Relaxed structures from a DFT study of interstitial H in amorphous In-Ga-Zn oxide (In:Ga:Zn = 4:1:1)

They can include metastable forms and reference structures, such as a clean host or a free molecule. Learned potentials proposed many of the starting structures, and made any amorphous part.

A periodic cell (Ga12HIn48O102Zn12, charge +1), relaxed in HSE06:
175
Lattice="13.239 0 0 0 13.239 0 0 0 13.239" pbc="T T T"
O 6.953 5.486 0.235
O 10.668 10.961 0.331
O 11.089 5.058 0.503
O 8.987 7.447 0.489
O 5.878 8.177 0.626
O 1.691 1.996 0.668
O 3.492 10.007 0.676
O 3.846 13.201 0.742
In 0.703 3.91 0.795
O 6.681 11.913 0.778
In 3.767 7.92 1.029
O 11.764 8.338 0.955
Zn 8.658 1.98 1.066
In 5.246 4.541 1.102
O 0.412 6.021 1.145
Ga 11.845 6.557 1.118
O 9.021 0.001 1.176
In 4.71 11.443 1.309
In 13.058 0.931 1.374
In 0.103 9.557 1.561
O 6.924 2.637 1.796
O 3.653 5.873 1.829
In 7.372 7.067 1.806
O 4.348 2.862 2.112
O 8.937 5.221 2.143
In 2.888 1.096 2.176
O 12.583 2.842 2.179
In 10.671 11.699 2.229
Ga 7.715 12.38 2.233
O 1.248 13.001 2.346
O 1.523 8.36 2.393
In 10.785 4.176 2.481
O 11.659 0.131 2.735
O 9.464 2.536 2.86
O 6.183 5.513 2.87
Ga 5.798 1.767 2.972
O 11.632 6.105 2.996
O 12.371 10.695 3.031
O 8.869 11.133 2.965
O 4.159 8.266 3.094
Zn 3.056 3.788 3.224
O 1.251 4.479 3.165
In 0.868 6.502 3.232
In 7.722 4.068 3.332
O 5.017 11.006 3.253
O 7.38 8.477 3.386
O 6.932 0.06 3.639
O 4.447 0.584 3.567
In 4.415 6.267 3.865
O 2.24 2.079 4.044
In 10.824 1.516 4.098
In 0.322 12.432 4.062
In 2.498 8.959 4.212
In 0.209 3.039 4.257
In 5.594 9.186 4.297
O 6.635 2.526 4.535
Ga 11.205 7.125 4.453
In 8.542 9.764 4.511
Ga 5.603 12.164 4.536
O 11.302 3.616 4.576
O 12.977 7.695 4.564
O 10.459 8.832 4.612
O 3.983 4.41 4.777
O 2.377 6.866 4.816
O 1.19 10.464 4.786
O 12.775 1.128 4.878
In 12.467 9.655 4.999
Ga 3.308 0.808 5.091
O 8.24 5.105 5.081
O 9.689 0.258 5.257
O 6.711 10.752 5.259
O 5.414 7.312 5.4
O 1.799 13.031 5.548
In 7.869 1.148 5.61
Zn 5.374 3.422 5.675
O 3.808 9.715 5.651
O 12.233 11.691 5.789
O 4.378 12.6 5.865
O 10.719 6.564 6.143
Zn 2.788 3.53 6.226
In 9.902 4.567 6.188
Zn 2.599 11.218 6.251
O 4.06 1.999 6.366
O 0.852 3.133 6.368
In 7.006 6.241 6.365
O 9.182 10.57 6.4
H 12.947 11.678 6.457
Ga 2.148 6.464 6.639
O 7.934 8.097 6.656
In 0.537 0.999 6.785
O 8.814 2.668 6.797
In 10.358 12.234 6.8
O 0.414 5.891 6.979
Zn 4.543 8.393 7.018
O 6.935 13.141 6.966
O 6.053 4.37 7.145
In 9.886 8.623 7.056
O 12.053 9.002 7.055
Zn 7.214 11.05 7.192
O 3.024 5.026 7.349
Zn 12.275 7.083 7.373
O 11.398 3.851 7.522
In 4.984 0.514 7.613
Ga 13.201 4.229 7.624
O 2.703 7.891 7.631
O 11.96 0.662 7.714
O 1.272 11.36 7.771
O 8.676 5.278 7.968
O 5.703 6.909 8.044
In 10.416 2.142 8.147
O 5.73 9.751 8.095
O 1.887 1.053 8.315
O 9.586 0.186 8.392
In 7.482 3.545 8.47
O 11.016 11.046 8.539
In 4.622 5.194 8.636
In 12.996 10.238 8.598
In 7.056 8.267 8.794
O 6.245 1.683 8.929
O 4.071 12.464 8.902
O 9.12 8.502 9.088
O 7.745 11.333 9.139
O 11.472 6.922 9.162
O 0.492 3.93 9.337
In 7.769 0.236 9.383
Zn 1.906 2.579 9.501
In 1.948 12.538 9.469
In 9.736 5.913 9.613
In 11.402 12.941 9.553
O 8.919 2.492 9.659
In 2.477 7.941 9.695
O 0.467 8.645 9.746
In 4.909 10.778 9.694
O 3.526 3.505 9.983
O 6.154 4.38 9.958
In 9.466 10.36 9.994
O 3.442 6.219 10.13
O 3.183 9.752 10.214
O 13.115 11.84 10.162
O 11.381 1.604 10.531
Zn 5.241 2.605 10.475
Ga 12.219 7.895 10.547
O 10.823 4.384 10.561
O 6.382 7.903 10.786
O 1.347 1.364 10.974
Ga 9.995 2.845 11.149
In 12.807 4.652 11.059
O 10.344 11.999 11.105
O 8.515 5.837 11.225
O 11.18 9.276 11.221
Ga 3.197 4.802 11.298
O 2.521 12.132 11.423
O 7.667 0.117 11.456
In 6.408 5.886 11.475
Ga 12.897 1.536 11.644
O 5.525 11.014 11.645
O 4.767 1.218 11.668
O 12.742 6.632 11.74
O 8.477 10.09 12.043
In 12.218 11.362 12.066
Zn 5.88 12.958 12.095
O 1.594 4.814 12.182
In 2.46 10.18 12.153
In 2.865 0.746 12.298
O 4.684 4.829 12.34
In 6.541 9.314 12.306
O 12.693 3.131 12.495
O 2.553 7.986 12.476
In 8.854 12.145 12.61
Zn 1.212 6.734 12.719
O 12.533 0.136 12.802
O 9.232 3.038 12.782
In 10.076 8.982 13.04
O 0.513 10.359 12.989
In 9.062 5.226 13.172

A periodic cell (Ga12HIn48O102Zn12, charge +1), relaxed in r2SCAN:
175
Lattice="13.239 0 0 0 13.239 0 0 0 13.239" pbc="T T T"
O 6.918 5.518 0.227
O 10.674 10.997 0.298
O 8.922 7.499 0.444
O 11.083 5.099 0.458
O 1.675 1.988 0.664
O 5.843 8.213 0.683
O 3.384 10.007 0.739
In 0.699 3.924 0.799
O 6.66 11.926 0.767
O 3.83 13.19 0.764
O 11.783 8.373 0.948
Zn 8.611 2.008 1.03
O 9.009 0.054 1.142
In 5.246 4.496 1.107
O 0.439 6.061 1.132
Ga 11.874 6.587 1.071
In 3.723 7.921 1.073
In 13.017 0.942 1.347
In 4.695 11.407 1.301
In 0.186 9.574 1.508
O 6.871 2.663 1.762
O 3.63 5.854 1.825
In 7.354 7.066 1.827
O 4.305 2.824 2.127
O 8.913 5.271 2.122
In 2.832 1.054 2.208
O 12.555 2.869 2.168
In 10.702 11.676 2.228
Ga 7.725 12.417 2.195
In 10.769 4.208 2.442
O 1.573 8.395 2.447
O 1.169 12.992 2.378
O 11.607 0.17 2.718
O 9.415 2.578 2.82
O 6.163 5.491 2.879
O 8.86 11.14 2.91
Ga 5.766 1.752 2.961
O 11.659 6.118 2.966
O 12.425 10.681 2.96
O 4.167 8.25 3.147
Zn 3.017 3.775 3.214
O 1.228 4.501 3.171
In 0.839 6.536 3.249
In 7.72 4.063 3.324
O 4.927 10.964 3.271
O 7.37 8.478 3.408
O 6.895 0.077 3.582
O 4.415 0.552 3.603
In 4.398 6.239 3.875
In 10.75 1.548 4.089
O 2.2 2.085 4.054
In 0.156 12.524 4.112
In 0.169 3.072 4.278
In 2.537 8.955 4.305
Ga 11.192 7.12 4.431
In 5.609 9.169 4.355
O 6.608 2.518 4.525
O 12.939 7.77 4.549
In 8.52 9.82 4.496
Ga 5.554 12.187 4.467
O 11.247 3.669 4.561
O 10.372 8.796 4.578
O 3.942 4.389 4.781
O 2.359 6.863 4.844
O 12.682 1.207 4.912
O 1.14 10.414 4.888
In 12.298 9.723 4.974
Ga 3.244 0.773 5.11
O 8.236 5.106 5.067
O 9.608 0.261 5.211
O 6.697 10.814 5.242
O 5.405 7.26 5.431
O 1.746 13.012 5.528
In 7.826 1.153 5.648
O 12.071 11.692 5.57
Zn 5.346 3.411 5.657
O 3.877 9.68 5.75
H 1.342 10.786 5.771
O 4.409 12.608 5.891
O 10.71 6.569 6.134
Zn 2.755 3.508 6.214
In 9.903 4.565 6.178
O 4.033 1.99 6.353
O 0.84 3.105 6.396
In 7.009 6.196 6.391
O 9.138 10.559 6.421
Ga 2.128 6.434 6.659
O 7.889 8.086 6.682
In 10.421 12.215 6.709
In 0.549 0.947 6.786
O 8.796 2.679 6.811
O 0.385 5.857 6.93
Zn 3.315 11.203 6.873
In 9.863 8.596 7.027
O 12.03 8.978 7.037
O 6.027 4.322 7.149
Zn 4.564 8.265 7.065
O 6.94 13.149 7.063
Zn 7.214 11.049 7.187
O 2.985 4.984 7.369
Zn 12.284 7.08 7.354
O 11.381 3.86 7.537
Ga 13.188 4.21 7.638
In 4.972 0.579 7.651
O 11.986 0.684 7.725
O 2.702 7.853 7.653
O 1.532 11.194 7.784
O 8.649 5.302 7.956
O 5.699 6.855 8.091
O 5.732 9.716 8.053
In 10.416 2.13 8.15
O 9.59 0.149 8.338
O 1.977 1.007 8.302
In 7.482 3.545 8.487
In 13.048 10.26 8.458
O 11.03 11.021 8.509
In 4.596 5.131 8.646
O 4.065 12.214 8.633
In 7.068 8.243 8.798
O 6.202 1.69 8.98
O 9.155 8.421 9.107
O 11.543 6.882 9.164
O 7.681 11.276 9.177
In 7.775 0.228 9.355
O 0.489 3.912 9.351
Zn 1.9 2.55 9.474
In 1.969 12.491 9.471
In 11.412 12.927 9.509
In 9.72 5.998 9.598
O 8.891 2.447 9.664
In 2.497 7.932 9.733
O 0.497 8.686 9.722
In 5.053 10.733 9.737
O 3.517 3.474 9.978
O 6.153 4.362 9.98
In 9.489 10.335 9.964
O 13.159 11.836 10.086
O 3.475 6.196 10.165
O 3.275 9.737 10.203
O 11.361 1.619 10.501
Ga 12.259 7.926 10.521
Zn 5.254 2.63 10.55
O 10.772 4.413 10.555
O 6.341 7.946 10.792
O 1.338 1.352 10.954
Ga 9.973 2.854 11.14
In 12.764 4.672 11.055
O 10.359 12.003 11.062
O 8.466 5.878 11.195
O 11.197 9.295 11.2
Ga 3.174 4.765 11.304
O 7.66 0.118 11.442
O 2.62 12.145 11.401
In 6.351 5.906 11.466
Ga 12.882 1.546 11.613
O 4.772 1.191 11.665
O 5.504 11.008 11.726
O 12.736 6.666 11.754
O 8.496 10.105 12.016
In 12.236 11.344 12.007
In 2.519 10.181 12.118
O 1.567 4.813 12.177
Zn 5.897 12.956 12.155
In 2.854 0.768 12.318
O 4.673 4.723 12.335
O 2.582 7.973 12.437
In 6.587 9.304 12.361
O 12.664 3.129 12.493
In 8.894 12.168 12.584
Zn 1.226 6.745 12.692
O 12.531 0.125 12.759
O 9.201 3.074 12.77
O 0.546 10.338 12.904
In 10.092 9.001 13.033
In 9.039 5.275 13.137

A periodic cell (Ga12HIn48O102Zn12, charge +1), relaxed in HSE06:
175
Lattice="13.239 0 0 0 13.239 0 0 0 13.239" pbc="T T T"
O 6.944 5.499 0.23
O 10.686 10.987 0.296
O 11.083 5.089 0.482
O 8.976 7.479 0.468
O 1.646 2.003 0.692
O 5.882 8.195 0.654
O 3.48 10.011 0.694
In 0.67 3.918 0.796
O 6.603 11.973 0.771
O 3.739 13.189 0.782
O 11.793 8.356 0.919
Zn 8.616 2.013 1.03
O 8.993 0.045 1.111
In 5.247 4.529 1.11
Ga 11.851 6.578 1.111
In 3.773 7.93 1.071
O 0.417 6.044 1.156
In 4.662 11.464 1.345
In 13.023 0.939 1.381
In 0.162 9.56 1.512
O 6.878 2.665 1.781
O 3.658 5.872 1.845
In 7.38 7.072 1.812
O 4.309 2.858 2.123
O 8.92 5.257 2.134
In 2.815 1.102 2.217
O 12.553 2.871 2.182
In 10.706 11.675 2.216
Ga 7.713 12.428 2.172
O 1.167 13.027 2.435
In 10.766 4.201 2.46
O 1.541 8.419 2.483
O 11.591 0.166 2.715
O 9.425 2.574 2.823
O 6.182 5.516 2.868
O 8.861 11.164 2.893
Ga 5.758 1.772 2.966
O 11.627 6.118 2.98
O 12.414 10.678 2.954
O 4.158 8.263 3.148
Zn 3.018 3.811 3.219
O 1.216 4.522 3.215
In 7.715 4.071 3.322
In 0.836 6.548 3.259
O 4.935 10.979 3.282
O 7.371 8.496 3.388
O 6.891 0.073 3.576
O 4.407 0.577 3.583
In 4.421 6.254 3.872
In 10.76 1.547 4.082
O 2.212 2.115 4.075
In 0.16 12.525 4.144
In 0.165 3.079 4.28
In 2.532 8.951 4.318
In 5.61 9.175 4.335
Ga 11.172 7.125 4.435
O 6.61 2.52 4.529
O 10.363 8.8 4.547
In 8.526 9.833 4.461
Ga 5.584 12.185 4.478
O 11.242 3.658 4.566
O 12.918 7.76 4.556
O 3.969 4.409 4.776
O 2.357 6.869 4.843
O 12.69 1.214 4.905
O 1.123 10.395 4.917
In 12.278 9.718 4.959
Ga 3.251 0.784 5.103
O 8.214 5.087 5.083
O 9.623 0.293 5.229
O 6.705 10.794 5.236
O 5.423 7.275 5.419
In 7.837 1.171 5.637
O 12.055 11.685 5.555
O 1.75 13.034 5.551
Zn 5.351 3.414 5.672
O 3.876 9.69 5.735
H 1.293 10.734 5.815
O 4.416 12.619 5.867
O 10.686 6.567 6.126
Zn 2.761 3.51 6.198
In 9.889 4.567 6.18
O 4.039 1.982 6.365
O 0.836 3.119 6.393
In 7.001 6.193 6.4
O 9.15 10.553 6.385
Ga 2.132 6.423 6.65
O 7.889 8.057 6.714
In 10.415 12.212 6.699
In 0.546 0.977 6.787
O 8.787 2.684 6.812
Zn 3.279 11.232 6.824
O 0.393 5.872 6.979
In 9.841 8.604 7.038
O 11.993 8.984 7.023
O 6.939 13.156 7.011
Zn 4.581 8.279 7.051
O 6.03 4.324 7.168
Zn 7.236 11.044 7.183
Zn 12.258 7.081 7.339
O 3.007 4.985 7.355
O 11.377 3.86 7.525
In 4.998 0.559 7.628
Ga 13.183 4.212 7.641
O 2.713 7.853 7.617
O 11.992 0.709 7.73
O 1.51 11.171 7.787
O 8.652 5.279 7.972
In 10.409 2.132 8.12
O 5.694 6.855 8.091
O 5.743 9.717 8.087
O 9.604 0.162 8.323
O 1.922 1.001 8.333
In 13.02 10.261 8.444
In 7.478 3.539 8.494
O 11.037 11.045 8.494
O 4.042 12.218 8.6
In 4.592 5.143 8.659
In 7.064 8.233 8.811
O 6.218 1.657 8.973
O 11.486 6.903 9.145
O 9.133 8.477 9.098
O 7.749 11.311 9.135
In 7.801 0.221 9.348
O 0.484 3.898 9.348
Zn 1.897 2.543 9.511
In 1.943 12.478 9.455
In 11.418 12.938 9.499
O 8.914 2.457 9.648
In 9.735 5.932 9.604
In 2.449 7.924 9.663
O 0.465 8.672 9.672
In 4.965 10.724 9.718
O 3.518 3.476 10.007
O 6.146 4.354 9.982
In 9.497 10.351 9.957
O 3.398 6.194 10.135
O 13.148 11.836 10.088
O 3.259 9.671 10.24
O 11.368 1.585 10.54
Zn 5.241 2.595 10.532
O 10.807 4.384 10.547
Ga 12.241 7.913 10.499
O 6.38 7.905 10.802
O 1.344 1.345 10.999
Ga 9.992 2.838 11.136
In 12.791 4.653 11.052
O 10.389 11.989 11.056
O 8.5 5.848 11.206
O 11.2 9.281 11.201
Ga 3.179 4.784 11.315
O 7.702 0.108 11.425
O 2.627 12.105 11.362
In 6.394 5.882 11.476
Ga 12.884 1.53 11.649
O 5.557 11.002 11.645
O 4.777 1.16 11.675
O 12.776 6.646 11.691
O 8.497 10.108 12.033
In 12.251 11.349 12.011
In 2.509 10.154 12.138
Zn 5.942 12.939 12.14
O 1.578 4.799 12.198
In 2.861 0.72 12.303
O 4.676 4.799 12.345
In 6.576 9.306 12.329
O 12.666 3.131 12.49
O 2.561 7.976 12.537
In 8.93 12.165 12.564
Zn 1.216 6.725 12.712
O 12.548 0.115 12.799
O 9.212 3.067 12.758
O 0.552 10.358 12.932
In 10.095 8.996 13.019
In 9.055 5.255 13.152

A periodic cell (Ga12HIn48O102Zn12, charge +1), relaxed in r2SCAN:
175
Lattice="13.239 0 0 0 13.239 0 0 0 13.239" pbc="T T T"
O 6.905 5.513 0.224
O 10.647 10.99 0.331
O 8.825 7.542 0.403
O 11.057 5.088 0.463
O 1.698 1.959 0.662
O 5.811 8.181 0.7
O 3.362 10.003 0.747
In 0.716 3.891 0.792
O 6.712 11.935 0.804
O 3.897 13.187 0.755
O 11.765 8.348 0.946
Zn 8.632 2.001 1.045
In 5.242 4.489 1.101
O 0.431 6.007 1.115
Ga 11.883 6.564 1.052
In 3.684 7.902 1.05
O 9.024 0.052 1.194
In 4.736 11.367 1.258
In 13.029 0.909 1.371
In 0.169 9.557 1.513
O 6.889 2.658 1.769
O 3.623 5.827 1.81
In 7.334 7.058 1.852
O 4.319 2.804 2.119
O 8.912 5.293 2.128
In 2.866 1.019 2.212
O 12.56 2.843 2.165
O 1.563 8.294 2.328
In 10.689 11.65 2.274
Ga 7.739 12.419 2.26
O 1.199 12.977 2.386
In 10.777 4.213 2.457
O 11.623 0.138 2.732
O 9.431 2.584 2.837
O 6.154 5.482 2.889
Ga 5.786 1.752 2.97
O 11.665 6.128 2.971
O 12.404 10.649 2.958
O 8.854 11.132 2.979
O 4.154 8.248 3.102
Zn 3.035 3.761 3.2
O 1.238 4.463 3.152
In 0.825 6.489 3.235
O 4.966 11.003 3.249
In 7.729 4.067 3.325
O 7.349 8.481 3.419
O 6.916 0.09 3.643
O 4.439 0.555 3.621
In 4.382 6.254 3.865
In 10.793 1.535 4.084
O 2.225 2.066 4.059
In 0.212 12.43 4.119
In 2.474 8.939 4.194
In 0.193 3.038 4.274
In 5.561 9.2 4.326
Ga 11.213 7.154 4.438
O 6.618 2.538 4.528
O 12.972 7.76 4.541
In 8.503 9.784 4.549
Ga 5.543 12.189 4.516
O 11.279 3.653 4.565
O 10.414 8.835 4.647
O 3.938 4.399 4.768
O 2.352 6.848 4.816
O 1.205 10.45 4.775
O 12.734 1.163 4.907
In 12.434 9.726 5.024
Ga 3.282 0.805 5.128
O 8.247 5.123 5.063
O 9.647 0.277 5.229
O 6.675 10.803 5.266
O 5.38 7.301 5.415
In 7.851 1.158 5.622
Zn 5.359 3.454 5.64
O 12.095 11.687 5.607
O 1.792 13.002 5.554
O 3.792 9.707 5.665
O 4.394 12.626 5.941
O 10.738 6.573 6.137
Zn 2.754 3.547 6.209
In 9.911 4.583 6.18
Zn 2.489 11.16 6.202
In 6.992 6.234 6.346
O 4.047 2.042 6.357
O 0.851 3.095 6.399
O 9.111 10.579 6.467
Ga 2.13 6.47 6.646
O 7.925 8.097 6.644
In 10.43 12.208 6.715
In 0.542 0.935 6.798
O 8.798 2.694 6.807
O 0.395 5.86 6.927
Zn 4.517 8.382 7.034
In 9.901 8.622 7.025
O 6.043 4.355 7.135
O 12.073 8.978 7.072
O 6.969 13.165 7.053
Zn 7.197 11.069 7.203
O 2.993 5.022 7.357
Zn 12.294 7.073 7.379
O 11.386 3.86 7.536
In 5.035 0.643 7.6
Ga 13.193 4.212 7.627
O 2.686 7.886 7.656
O 11.983 0.683 7.752
O 1.505 11.281 7.91
O 8.665 5.324 7.96
O 5.687 6.894 8.049
In 10.41 2.13 8.141
O 5.743 9.729 8.056
H 3.949 11.75 8.054
O 9.575 0.146 8.348
O 2.003 1.009 8.295
In 7.495 3.574 8.475
In 13.036 10.279 8.5
O 11.007 11.015 8.537
In 4.607 5.169 8.624
In 7.085 8.225 8.756
O 4.224 12.294 8.813
O 6.213 1.715 8.98
O 9.157 8.439 9.098
O 11.559 6.894 9.19
O 7.605 11.298 9.242
O 0.489 3.911 9.343
In 7.776 0.259 9.395
Zn 1.907 2.562 9.463
In 11.363 12.93 9.537
In 9.732 6.006 9.608
In 1.864 12.576 9.57
O 8.888 2.453 9.664
In 2.53 7.967 9.745
O 0.519 8.72 9.776
In 5.218 10.64 9.847
O 3.517 3.491 9.954
O 6.156 4.386 9.961
In 9.464 10.341 9.989
O 13.104 11.859 10.143
O 3.508 6.219 10.163
O 3.356 9.755 10.229
O 11.349 1.619 10.52
Zn 5.249 2.661 10.545
Ga 12.274 7.941 10.549
O 10.774 4.414 10.56
O 6.346 7.972 10.773
O 1.328 1.324 10.932
In 12.77 4.674 11.049
Ga 9.968 2.859 11.146
O 10.314 12.01 11.095
O 8.463 5.885 11.197
O 11.189 9.298 11.217
Ga 3.181 4.779 11.284
O 2.608 12.155 11.436
O 7.644 0.139 11.481
In 6.346 5.916 11.46
O 4.759 1.201 11.636
Ga 12.874 1.536 11.621
O 12.721 6.662 11.777
O 5.534 10.988 11.843
O 8.496 10.105 12.022
In 12.197 11.343 12.046
In 2.506 10.182 12.12
O 1.577 4.807 12.158
Zn 5.882 12.985 12.196
In 2.861 0.783 12.339
O 4.679 4.702 12.319
O 2.567 7.969 12.396
In 6.642 9.24 12.416
O 12.683 3.128 12.484
In 8.852 12.163 12.637
Zn 1.226 6.73 12.695
O 12.53 0.125 12.775
O 9.191 3.074 12.774
O 0.528 10.332 12.91
In 10.085 8.996 13.049
In 9.019 5.275 13.145

A periodic cell (Ga12HIn48O102Zn12, charge +1), relaxed in HSE06:
175
Lattice="13.239 0 0 0 13.239 0 0 0 13.239" pbc="T T T"
O 6.935 5.491 0.232
O 10.654 10.975 0.324
O 11.065 5.069 0.492
O 8.92 7.492 0.458
O 1.677 1.971 0.677
O 5.855 8.164 0.662
O 3.458 10.007 0.702
In 0.689 3.886 0.789
O 6.635 11.979 0.803
O 3.8 13.193 0.785
O 11.777 8.329 0.914
Zn 8.633 2.003 1.047
In 3.734 7.913 1.049
In 5.243 4.525 1.106
O 0.408 5.993 1.137
Ga 11.856 6.553 1.1
O 8.998 0.036 1.156
In 4.686 11.437 1.329
In 13.032 0.907 1.397
In 0.142 9.538 1.516
O 6.894 2.656 1.79
O 3.649 5.851 1.832
In 7.362 7.068 1.835
O 4.321 2.844 2.118
O 8.923 5.263 2.145
In 2.842 1.076 2.229
O 12.566 2.842 2.176
Ga 7.717 12.426 2.23
In 10.688 11.65 2.254
O 1.541 8.317 2.358
O 1.193 13.016 2.437
In 10.775 4.198 2.478
O 11.602 0.137 2.719
O 9.44 2.571 2.842
O 6.174 5.511 2.877
O 12.388 10.646 2.946
O 8.849 11.151 2.949
Ga 5.773 1.772 2.976
O 11.637 6.123 2.987
O 4.152 8.265 3.104
Zn 3.037 3.799 3.21
O 1.229 4.481 3.191
In 0.828 6.501 3.241
In 7.72 4.074 3.325
O 4.97 11.017 3.279
O 7.351 8.498 3.402
O 6.912 0.084 3.636
O 4.428 0.579 3.603
In 4.404 6.272 3.863
In 10.806 1.53 4.077
O 2.238 2.095 4.089
In 0.216 12.425 4.14
In 2.474 8.938 4.203
In 0.191 3.044 4.276
In 5.566 9.204 4.319
Ga 11.198 7.154 4.443
O 6.617 2.54 4.532
O 12.955 7.753 4.541
In 8.515 9.8 4.509
Ga 5.577 12.19 4.538
O 11.277 3.637 4.568
O 10.403 8.83 4.623
O 3.967 4.423 4.766
O 2.352 6.857 4.815
O 1.185 10.438 4.775
O 12.745 1.165 4.896
In 12.413 9.72 5.008
Ga 3.292 0.803 5.129
O 8.222 5.104 5.083
O 9.664 0.304 5.245
O 6.688 10.783 5.267
O 5.396 7.313 5.408
In 7.87 1.179 5.601
O 12.082 11.679 5.588
O 1.797 13.01 5.573
Zn 5.365 3.461 5.656
O 3.784 9.715 5.657
O 4.418 12.648 5.932
O 10.717 6.567 6.129
Zn 2.76 3.546 6.193
In 9.896 4.583 6.186
Zn 2.445 11.141 6.206
O 4.052 2.037 6.368
O 0.846 3.107 6.395
In 6.984 6.231 6.359
O 9.132 10.573 6.424
Ga 2.133 6.457 6.638
O 7.921 8.069 6.679
In 10.431 12.206 6.705
In 0.538 0.96 6.792
O 8.794 2.698 6.805
O 0.402 5.872 6.973
Zn 4.527 8.386 7.021
In 9.877 8.627 7.03
O 6.983 13.182 7.001
O 12.038 8.983 7.056
O 6.045 4.356 7.159
Zn 7.233 11.069 7.199
O 3.015 5.02 7.343
Zn 12.269 7.073 7.366
O 11.382 3.857 7.523
In 5.082 0.652 7.575
Ga 13.188 4.212 7.63
O 2.69 7.884 7.625
O 11.99 0.702 7.754
O 1.49 11.252 7.931
O 8.671 5.297 7.981
H 3.945 11.816 7.976
In 10.405 2.13 8.111
O 5.684 6.892 8.052
O 5.746 9.728 8.087
O 9.592 0.158 8.335
O 1.941 1.003 8.324
In 7.492 3.569 8.488
In 13.009 10.276 8.486
O 11.017 11.038 8.521
In 4.602 5.181 8.639
In 7.077 8.221 8.773
O 4.216 12.314 8.761
O 6.238 1.69 8.983
O 9.132 8.494 9.086
O 11.499 6.914 9.17
O 7.679 11.329 9.189
O 0.484 3.897 9.34
In 7.806 0.248 9.389
Zn 1.903 2.555 9.496
In 11.368 12.938 9.527
O 8.914 2.461 9.649
In 9.746 5.938 9.619
In 1.826 12.57 9.569
In 2.474 7.958 9.681
O 0.481 8.702 9.727
In 5.101 10.642 9.808
O 3.517 3.489 9.991
O 6.147 4.381 9.968
In 9.466 10.354 9.978
O 3.42 6.214 10.129
O 13.089 11.859 10.149
O 3.316 9.695 10.261
Zn 5.238 2.628 10.536
Ga 12.251 7.924 10.528
O 11.355 1.583 10.557
O 10.81 4.384 10.556
O 6.379 7.929 10.785
O 1.332 1.307 10.968
In 12.797 4.652 11.049
Ga 9.987 2.841 11.143
O 10.338 11.991 11.085
O 8.501 5.857 11.215
O 11.189 9.283 11.219
Ga 3.185 4.799 11.298
O 2.618 12.125 11.403
O 7.685 0.128 11.463
In 6.393 5.895 11.475
O 4.765 1.182 11.666
Ga 12.877 1.516 11.652
O 12.761 6.639 11.713
O 5.574 10.998 11.742
O 8.489 10.1 12.043
In 2.493 10.161 12.142
In 12.207 11.342 12.05
O 1.586 4.793 12.183
Zn 5.925 12.973 12.184
In 2.863 0.746 12.335
O 4.681 4.791 12.332
In 6.603 9.268 12.372
O 12.688 3.123 12.48
O 2.55 7.972 12.49
In 8.886 12.156 12.61
Zn 1.214 6.714 12.715
O 12.545 0.111 12.81
O 9.203 3.062 12.764
O 0.532 10.352 12.94
In 10.084 8.985 13.034
In 9.04 5.248 13.165
